Relaxed structures from a DFT study of interstitial Cu at the intrinsic stacking fault on (111) in CdTe (F-43m)

They can include metastable forms and reference structures, such as a clean host or a free molecule. Learned potentials proposed many of the starting structures, and made any amorphous part.

A guest at one site (Cd60CuTe60, charge +1), relaxed in r2SCAN:
121
Lattice="13.9106 -8.0313 0 0 16.0625 0 0 0 18.9464" pbc="T T T"
Cd 11.575 -4.004 0.013
Cd 4.693 -0.035 0.021
Cd 9.305 -0.018 0.014
Cd 13.892 0.009 0.013
Cd 7.013 3.984 0.02
Cd 11.611 4.023 0.003
Cd 9.276 8.027 0.007
Cd 13.821 8.022 0.001
Cd 4.6 8.114 0
Cd 2.323 12.047 0.007
Cd 6.959 12.026 0.003
Cd 2.244 4.058 0.076
Te 11.593 -4.015 2.841
Te 0.024 0.008 2.821
Te 4.645 -0.007 2.844
Te 9.279 -0.003 2.843
Te 6.965 4.012 2.844
Te 11.598 4.018 2.835
Te 0 8.03 2.841
Te 4.642 8.006 2.82
Te 9.286 8.035 2.836
Te 2.321 12.034 2.835
Te 6.956 12.041 2.835
Te 2.33 4.009 2.872
Cd 9.273 -5.352 3.786
Cd 13.901 -5.354 3.791
Cd 6.966 -1.347 3.79
Cd 11.594 -1.34 3.791
Cd 4.661 2.663 3.796
Cd 9.286 2.672 3.79
Cd 13.909 2.676 3.786
Cd 2.313 6.701 3.791
Cd 6.975 6.691 3.781
Cd 11.609 6.697 3.77
Cd 4.642 10.691 3.77
Cd 2.329 14.707 3.781
Te 9.27 -5.35 6.619
Te 13.908 -5.355 6.624
Te 2.316 -1.338 6.616
Te 6.954 -1.331 6.627
Te 11.589 -1.337 6.623
Te 4.636 2.678 6.633
Te 9.266 2.675 6.627
Te 13.905 2.678 6.619
Te 2.318 6.696 6.624
Te 6.953 6.695 6.616
Te 11.594 6.698 6.606
Te 4.633 10.704 6.606
Cd 9.27 -2.675 7.567
Cd 13.906 -2.674 7.56
Cd 2.314 1.336 7.565
Cd 6.951 1.341 7.59
Cd 11.588 1.34 7.567
Cd 4.637 5.359 7.565
Cd 9.277 5.357 7.551
Cd 13.906 5.355 7.559
Cd 2.314 9.376 7.562
Cd 6.952 9.373 7.559
Cd 11.584 9.37 7.562
Cd 4.636 13.381 7.551
Te 9.266 -2.668 10.411
Te 13.898 -2.67 10.405
Te 2.288 1.331 10.421
Te 6.937 1.349 10.447
Te 11.58 1.341 10.411
Te 4.628 5.385 10.42
Te 9.274 5.357 10.399
Te 13.902 5.359 10.404
Te 2.307 9.384 10.406
Te 6.946 9.375 10.404
Te 11.574 9.372 10.406
Te 4.635 13.384 10.399
Cd 9.26 -5.344 11.349
Cd 13.88 -5.342 11.343
Cd 4.595 2.702 11.27
Cd 13.895 2.685 11.349
Cd 2.292 6.713 11.343
Cd 6.971 6.703 11.345
Cd 2.317 14.705 11.345
Cd 6.945 -1.345 11.358
Cd 11.582 -1.333 11.36
Cd 9.274 2.689 11.358
Cd 11.587 6.698 11.351
Cd 4.63 10.71 11.351
Te 9.262 -5.348 14.196
Te 13.883 -5.342 14.194
Te 6.959 -1.346 14.204
Te 11.591 -1.338 14.206
Te 9.282 2.678 14.204
Te 13.899 2.684 14.196
Te 2.294 6.711 14.194
Te 6.987 6.702 14.196
Te 11.588 6.693 14.198
Te 4.634 10.712 14.198
Te 2.327 14.692 14.196
Te 4.65 2.669 14.252
Cd 2.237 1.283 15.08
Cd 13.898 5.353 15.143
Cd 4.645 5.452 15.08
Cd 2.311 9.394 15.13
Cd 6.949 9.382 15.143
Cd 11.568 9.364 15.131
Cd 4.656 -2.684 15.165
Cd 9.279 -2.679 15.155
Cd 13.901 -2.671 15.155
Cd 7.009 1.308 15.172
Cd 11.596 1.335 15.154
Cd 9.29 5.342 15.165
Cu 3.745 3.191 16.677
Te 11.571 -6.668 17.972
Te 9.265 -2.684 17.993
Te 13.889 -2.665 17.994
Te 2.371 1.349 17.983
Te 6.983 1.322 18.004
Te 11.594 1.35 17.992
Te 4.653 5.304 17.983
Te 9.289 5.356 17.998
Te 6.953 9.347 17.983
Te 2.287 9.375 17.972
Te 0.019 13.399 17.984
Te 4.643 13.371 17.998

A guest at one site (Cd60CuTe60, charge +1), relaxed in r2SCAN:
121
Lattice="13.9106 -8.0313 0 0 16.0625 0 0 0 18.9464" pbc="T T T"
Cd 6.96 -4.017 -0.001
Cd 0 0 0.001
Cd 6.951 4.014 -0.001
Cd 0 8.037 -0.001
Te 6.958 -4.016 2.836
Te 11.589 -4.011 2.832
Te 0 0 2.835
Te 4.643 0.002 2.832
Te 9.274 0.001 2.831
Te 2.322 4.02 2.832
Te 6.953 4.015 2.836
Te 11.591 4.011 2.832
Te 0 8.035 2.836
Te 4.637 8.032 2.831
Te 9.268 8.033 2.832
Te 2.32 12.042 2.832
Cd 2.324 -1.341 3.748
Cd 0 2.684 3.748
Cd 11.587 6.69 3.748
Cd 9.275 -5.354 3.771
Cd 6.959 -1.34 3.769
Cd 11.592 -1.334 3.769
Cd 4.636 2.677 3.771
Cd 9.27 2.675 3.769
Cd 2.319 6.697 3.769
Cd 6.952 6.692 3.769
Cd 0 10.71 3.771
Cd 4.641 10.706 3.769
Te 9.275 -5.354 6.617
Te 2.331 -1.345 6.595
Te 6.962 -1.34 6.613
Te 11.591 -1.331 6.613
Te 0 2.691 6.595
Te 4.636 2.677 6.617
Te 9.268 2.672 6.613
Te 2.32 6.7 6.613
Te 6.948 6.691 6.613
Te 11.58 6.686 6.595
Te 0 10.711 6.618
Te 4.643 10.704 6.613
Cd 11.602 -6.698 7.496
Cd 4.647 -2.682 7.54
Cd 2.309 1.333 7.496
Cd 9.264 5.349 7.54
Cd 0 5.365 7.54
Cd 0 13.398 7.496
Cd 9.28 -2.677 7.553
Cd 6.952 1.334 7.553
Cd 11.59 1.345 7.553
Cd 4.631 5.355 7.553
Cd 2.321 9.376 7.553
Cd 6.959 9.365 7.553
Te 11.634 -6.717 10.378
Te 4.669 -2.695 10.393
Te 9.302 -2.686 10.405
Te 2.277 1.315 10.378
Te 6.933 1.32 10.405
Te 11.587 1.368 10.405
Te 4.609 5.345 10.405
Te 9.242 5.336 10.393
Te 0 5.392 10.393
Te 2.324 9.399 10.405
Te 6.978 9.351 10.405
Te 0 13.435 10.378
Cu 0 0.001 10.595
Cd 9.223 -5.324 11.427
Cd 2.415 -1.394 11.43
Cd 6.979 -1.355 11.374
Cd 11.595 -1.31 11.374
Cd 4.688 2.707 11.427
Cd 9.248 2.666 11.374
Cd 0 2.789 11.43
Cd 11.496 6.638 11.43
Cd 2.316 6.722 11.374
Cd 6.932 6.677 11.374
Cd 0 10.65 11.427
Cd 4.663 10.697 11.374
Te 9.281 -5.358 14.238
Te 2.329 -1.344 14.241
Te 6.959 -1.342 14.209
Te 11.594 -1.333 14.209
Te 0 2.689 14.241
Te 4.63 2.674 14.238
Te 9.268 2.677 14.209
Te 2.316 6.699 14.209
Te 6.952 6.689 14.209
Te 11.582 6.688 14.241
Te 0 10.717 14.238
Te 4.643 10.708 14.209
Cd 11.597 -6.695 15.181
Cd 4.658 -2.689 15.18
Cd 9.279 -2.666 15.167
Cd 2.314 1.336 15.181
Cd 6.962 1.329 15.167
Cd 11.581 1.338 15.167
Cd 9.253 5.342 15.18
Cd 0 5.378 15.18
Cd 4.632 5.365 15.167
Cd 2.33 9.37 15.167
Cd 6.949 9.361 15.167
Cd 0 13.392 15.181
Te 11.592 -6.692 18.008
Te 4.64 -2.678 18.007
Te 9.273 -2.676 17.998
Te 2.319 1.339 18.008
Te 6.957 1.339 17.998
Te 11.592 1.338 17.998
Te 0 5.358 18.007
Te 4.638 5.356 17.998
Te 9.271 5.353 18.007
Te 2.319 9.369 17.998
Te 6.954 9.37 17.998
Te 0 13.386 18.008
Cd 11.59 -4.011 18.942
Cd 4.642 0.001 18.942
Cd 9.274 0.001 18.942
Cd 2.321 4.021 18.942
Cd 11.59 4.012 18.942
Cd 4.637 8.032 18.942
Cd 9.269 8.032 18.942
Cd 2.321 12.043 18.942

A guest at one site (Cd60CuTe60, charge +1), relaxed in r2SCAN:
121
Lattice="13.9106 -8.0313 0 0 16.0625 0 0 0 18.9464" pbc="T T T"
Cd 4.672 -0.019 0.033
Cd 9.28 -0.002 0.001
Cd 6.954 4.015 0.017
Cd 2.319 4.056 0.033
Cd 4.638 8.039 0.001
Cd 13.862 8.004 0.019
Te 11.581 -4.018 2.824
Te 9.271 -0.005 2.835
Te 13.905 -0.013 2.814
Te 11.582 4.007 2.825
Te 4.631 8.032 2.835
Te 9.261 8.027 2.825
Te 2.31 12.039 2.824
Te 6.941 12.05 2.814
Te 4.634 -0.007 2.862
Te 2.31 4.017 2.862
Te 6.944 4.01 2.851
Te 13.897 8.024 2.851
Cd 13.892 -5.354 3.77
Cd 6.96 -1.348 3.78
Cd 11.59 -1.342 3.77
Cd 4.63 2.673 3.795
Cd 9.268 2.67 3.776
Cd 13.9 2.664 3.755
Cd 2.312 6.702 3.78
Cd 6.946 6.692 3.776
Cd 11.571 6.681 3.768
Cd 4.632 10.709 3.77
Cd 9.256 10.706 3.755
Cd 2.308 14.709 3.77
Te 13.867 -5.346 6.621
Te 6.955 -1.344 6.619
Te 11.584 -1.345 6.611
Te 4.621 2.669 6.646
Te 9.262 2.67 6.616
Te 13.896 2.659 6.598
Te 2.313 6.696 6.619
Te 6.943 6.687 6.616
Te 11.569 6.68 6.608
Te 4.627 10.705 6.61
Te 9.25 10.706 6.598
Te 2.303 14.683 6.621
Cd 2.272 1.312 7.423
Cd 13.874 5.327 7.543
Cd 11.55 9.352 7.542
Cd 9.272 -2.688 7.557
Cd 13.906 -2.662 7.558
Cd 6.955 1.327 7.566
Cd 11.579 1.33 7.559
Cd 9.254 5.343 7.562
Cd 4.626 5.36 7.566
Cd 2.308 9.375 7.557
Cd 6.941 9.363 7.559
Cd 4.648 13.374 7.558
Te 4.661 -2.684 10.409
Te 9.274 -2.681 10.403
Te 6.962 1.343 10.412
Te 11.59 1.334 10.405
Te 2.346 1.355 10.414
Te 9.264 5.349 10.406
Te 13.883 5.334 10.392
Te 0.006 5.379 10.41
Te 4.644 5.359 10.412
Te 2.315 9.373 10.403
Te 6.95 9.37 10.405
Te 11.561 9.356 10.392
Cd 13.836 -5.314 11.278
Cd 2.315 14.64 11.277
Cd 6.974 -1.326 11.357
Cd 11.578 -1.335 11.359
Cd 4.685 2.705 11.388
Cd 9.282 2.678 11.364
Cd 13.906 2.658 11.365
Cd 2.338 6.704 11.357
Cd 6.96 6.7 11.364
Cd 11.575 6.683 11.351
Cd 4.632 10.695 11.359
Cd 9.255 10.714 11.364
Cu 1.54 0.89 12.848
Te 9.287 -5.35 14.205
Te 11.613 -1.361 14.201
Te 2.265 -1.279 14.192
Te 6.985 -1.315 14.198
Te 0.024 2.603 14.193
Te 4.682 2.703 14.235
Te 9.298 2.672 14.207
Te 2.353 6.708 14.198
Te 6.962 6.718 14.207
Te 11.561 6.676 14.19
Te 0.01 10.719 14.205
Te 4.628 10.738 14.201
Cd 4.689 -2.648 15.129
Cd 0.05 5.386 15.13
Cd 9.288 -2.681 15.166
Cd 6.999 1.347 15.184
Cd 11.614 1.324 15.154
Cd 9.248 5.34 15.168
Cd 4.665 5.388 15.184
Cd 13.855 5.355 15.166
Cd 11.565 9.322 15.166
Cd 2.322 9.386 15.166
Cd 6.953 9.397 15.154
Cd 2.446 1.413 15.372
Te 9.263 -2.676 17.995
Te 13.907 -2.705 17.964
Te 6.959 1.34 18.012
Te 11.594 1.328 17.988
Te 9.265 5.35 17.999
Te 13.902 5.346 17.993
Te 4.639 5.358 18.012
Te 2.314 9.361 17.995
Te 6.946 9.378 17.988
Te 11.58 9.367 17.993
Te 4.61 13.397 17.964
Te 2.313 1.336 18.123
Cd 11.578 -4.016 18.936
Cd 13.906 -0.023 18.923
Cd 11.58 4.002 18.936
Cd 9.256 8.029 18.936
Cd 2.31 12.036 18.936
Cd 6.933 12.055 18.923

A guest at one site (Cd60CuTe60, charge +1), relaxed in r2SCAN:
121
Lattice="13.9106 -8.0313 0 0 16.0625 0 0 0 18.9464" pbc="T T T"
Cd 6.949 -4.012 0.008
Cd 11.565 -4.006 0.017
Cd -0.001 0 0.005
Cd 4.658 0.017 0.017
Cd 9.273 0 0.011
Cd 2.344 4.026 0.017
Cd 6.961 4.019 0.008
Cd 11.596 3.988 0.017
Cd -0.001 8.024 0.008
Cd 4.636 8.031 0.011
Cd 9.251 8.049 0.017
Cd 2.314 12.019 0.017
Te 6.949 -4.013 2.838
Te 11.586 -4.014 2.844
Te -0.001 0 2.833
Te 4.64 0.004 2.844
Te 9.273 0 2.841
Te 2.323 4.017 2.844
Te 6.96 4.019 2.838
Te 11.593 4.01 2.844
Te -0.001 8.025 2.838
Te 4.636 8.031 2.841
Te 9.269 8.035 2.844
Te 2.316 12.042 2.844
Cd 9.265 -5.35 3.784
Cd 2.32 -1.34 3.771
Cd 6.957 -1.338 3.785
Cd 11.59 -1.337 3.785
Cd -0.001 2.68 3.771
Cd 4.644 2.682 3.784
Cd 9.272 2.675 3.785
Cd 2.319 6.694 3.785
Cd 6.953 6.693 3.785
Cd 11.589 6.691 3.771
Cd 0 10.699 3.784
Cd 4.637 10.706 3.785
Te 9.266 -5.35 6.62
Te 2.32 -1.34 6.61
Te 6.953 -1.337 6.622
Te 11.591 -1.341 6.622
Te -0.001 2.679 6.61
Te 4.644 2.681 6.62
Te 9.275 2.678 6.622
Te 2.318 6.691 6.622
Te 6.956 6.694 6.622
Te 11.59 6.692 6.61
Te -0.001 10.7 6.62
Te 4.635 10.709 6.622
Cd 11.589 -6.691 7.535
Cd 2.321 1.34 7.535
Cd -0.001 13.382 7.535
Cd 4.635 -2.677 7.559
Cd 9.271 -2.674 7.562
Cd 6.958 1.338 7.562
Cd 11.59 1.335 7.562
Cd -0.001 5.353 7.559
Cd 4.638 5.357 7.562
Cd 9.274 5.355 7.559
Cd 2.32 9.367 7.562
Cd 6.951 9.37 7.562
Te 11.58 -6.686 10.387
Te 4.634 -2.676 10.411
Te 9.267 -2.672 10.41
Te 2.329 1.345 10.387
Te 6.962 1.341 10.41
Te 11.59 1.331 10.411
Te -0.001 5.352 10.411
Te 4.642 5.36 10.411
Te 9.275 5.355 10.411
Te 2.32 9.362 10.41
Te 6.947 9.372 10.41
Te -0.001 13.372 10.387
Cd 9.264 -5.349 11.334
Cd 2.307 -1.333 11.291
Cd 6.95 -1.334 11.35
Cd 11.59 -1.345 11.35
Cd -0.001 2.665 11.291
Cd 4.645 2.682 11.334
Cd 2.319 6.686 11.35
Cd 11.602 6.698 11.291
Cd -0.001 10.698 11.334
Cd 9.279 2.678 11.35
Cd 6.959 6.697 11.35
Cd 4.63 10.71 11.35
Te 9.239 -5.335 14.187
Te 11.586 -1.368 14.202
Te 2.277 -1.315 14.172
Te 6.932 -1.319 14.202
Te -0.001 2.63 14.172
Te 4.67 2.696 14.187
Te 9.301 2.687 14.202
Te 2.323 6.664 14.202
Te 6.977 6.712 14.202
Te 11.633 6.717 14.171
Te -0.001 10.67 14.187
Te 4.608 10.719 14.202
Cu 0 0.001 14.386
Cd 11.494 -6.636 15.216
Cd 4.688 -2.706 15.221
Cd 9.248 -2.665 15.165
Cd 11.594 1.31 15.165
Cd 2.415 1.395 15.216
Cd 6.978 1.355 15.165
Cd 9.222 5.325 15.22
Cd 0 5.414 15.221
Cd 4.662 5.366 15.165
Cd 2.315 9.342 15.165
Cd 6.931 9.386 15.165
Cd 0 13.273 15.217
Te 11.585 -6.689 18.023
Te 4.617 -2.666 18.027
Te 9.26 -2.672 17.996
Te 2.324 1.342 18.023
Te 6.965 1.347 17.996
Te 11.594 1.325 17.996
Te -0.001 5.332 18.027
Te 4.649 5.359 17.996
Te 9.292 5.365 18.027
Te 2.315 9.356 17.996
Te 6.944 9.379 17.996
Te -0.001 13.378 18.023

A guest at one site (Cd60CuTe60, charge +1), relaxed in r2SCAN:
121
Lattice="13.9106 -8.0313 0 0 16.0625 0 0 0 18.9464" pbc="T T T"
Te 6.956 -4.016 2.828
Te 11.589 -4.01 2.822
Te 0 0 2.793
Te 4.643 0.001 2.822
Te 9.274 0 2.841
Te 2.322 4.021 2.822
Te 6.955 4.015 2.828
Te 11.589 4.011 2.822
Te 0 8.033 2.828
Te 4.637 8.032 2.841
Te 9.268 8.032 2.822
Te 2.321 12.042 2.822
Cd 2.319 -1.338 3.707
Cd 0 2.678 3.707
Cd 11.592 6.693 3.706
Cd 9.277 -5.355 3.75
Cd 6.956 -1.344 3.765
Cd 11.597 -1.335 3.765
Cd 4.634 2.676 3.75
Cd 9.269 2.68 3.765
Cd 2.314 6.697 3.765
Cd 6.955 6.687 3.765
Cd 0 10.712 3.75
Cd 4.642 10.711 3.765
Te 9.243 -5.336 6.599
Te 11.587 -1.367 6.612
Te 2.282 -1.317 6.585
Te 6.933 -1.32 6.612
Te 0 2.635 6.585
Te 4.668 2.695 6.599
Te 9.301 2.688 6.612
Te 2.323 6.665 6.612
Te 6.977 6.711 6.612
Te 11.629 6.714 6.585
Te 0 10.673 6.599
Te 4.61 10.719 6.612
Cu 0 0 6.77
Cd 11.499 -6.638 7.633
Cd 4.69 -2.707 7.637
Cd 9.248 -2.665 7.579
Cd 11.595 1.311 7.579
Cd 2.411 1.393 7.632
Cd 6.978 1.355 7.579
Cd 9.221 5.324 7.637
Cd 0 5.415 7.637
Cd 4.662 5.367 7.579
Cd 2.316 9.342 7.579
Cd 6.932 9.386 7.579
Cd 0 13.278 7.633
Te 11.582 -6.687 10.444
Te 4.631 -2.674 10.447
Te 9.268 -2.676 10.414
Te 2.328 1.345 10.443
Te 6.959 1.343 10.414
Te 11.594 1.334 10.414
Te 0 5.348 10.447
Te 4.642 5.356 10.414
Te 9.279 5.358 10.447
Te 2.317 9.365 10.414
Te 6.952 9.374 10.414
Te 0 13.374 10.444
Cd 9.253 -5.342 11.388
Cd 2.313 -1.335 11.388
Cd 6.963 -1.328 11.379
Cd 11.579 -1.336 11.379
Cd 0 2.672 11.389
Cd 4.657 2.689 11.388
Cd 9.279 2.665 11.379
Cd 2.332 6.695 11.379
Cd 6.947 6.704 11.379
Cd 11.597 6.696 11.388
Cd 0 10.684 11.388
Cd 4.632 10.696 11.379
Te 9.267 -5.35 14.22
Te 2.317 -1.337 14.219
Te 6.955 -1.335 14.214
Te 11.59 -1.34 14.214
Te 0 2.676 14.219
Te 4.643 2.681 14.22
Te 9.277 2.676 14.214
Te 2.321 6.691 14.214
Te 6.956 6.696 14.214
Te 11.594 6.694 14.219
Te 0 10.701 14.22
Te 4.634 10.708 14.214
Cd 11.587 -6.689 15.154
Cd 4.639 -2.678 15.154
Cd 9.271 -2.672 15.162
Cd 2.324 1.342 15.154
Cd 6.96 1.339 15.162
Cd 11.59 1.334 15.162
Cd 0 5.357 15.154
Cd 4.64 5.359 15.162
Cd 9.272 5.353 15.154
Cd 2.321 9.366 15.162
Cd 6.95 9.37 15.162
Cd 0 13.379 15.154
Te 11.586 -6.689 17.99
Te 4.638 -2.677 17.992
Te 9.271 -2.673 17.999
Te 2.325 1.343 17.99
Te 6.96 1.339 17.999
Te 11.591 1.335 17.999
Te 0 5.356 17.992
Te 4.639 5.358 17.999
Te 9.273 5.354 17.992
Te 2.32 9.366 17.999
Te 6.951 9.37 17.999
Te 0 13.378 17.99
Cd 6.955 -4.015 18.931
Cd 11.592 -4.011 18.924
Cd 0 0 18.889
Cd 4.641 -0.001 18.924
Cd 9.274 0 18.943
Cd 2.319 4.02 18.924
Cd 6.956 4.016 18.931
Cd 11.589 4.013 18.924
Cd 0 8.031 18.931
Cd 4.637 8.032 18.944
Cd 9.27 8.03 18.924
Cd 2.322 12.045 18.924
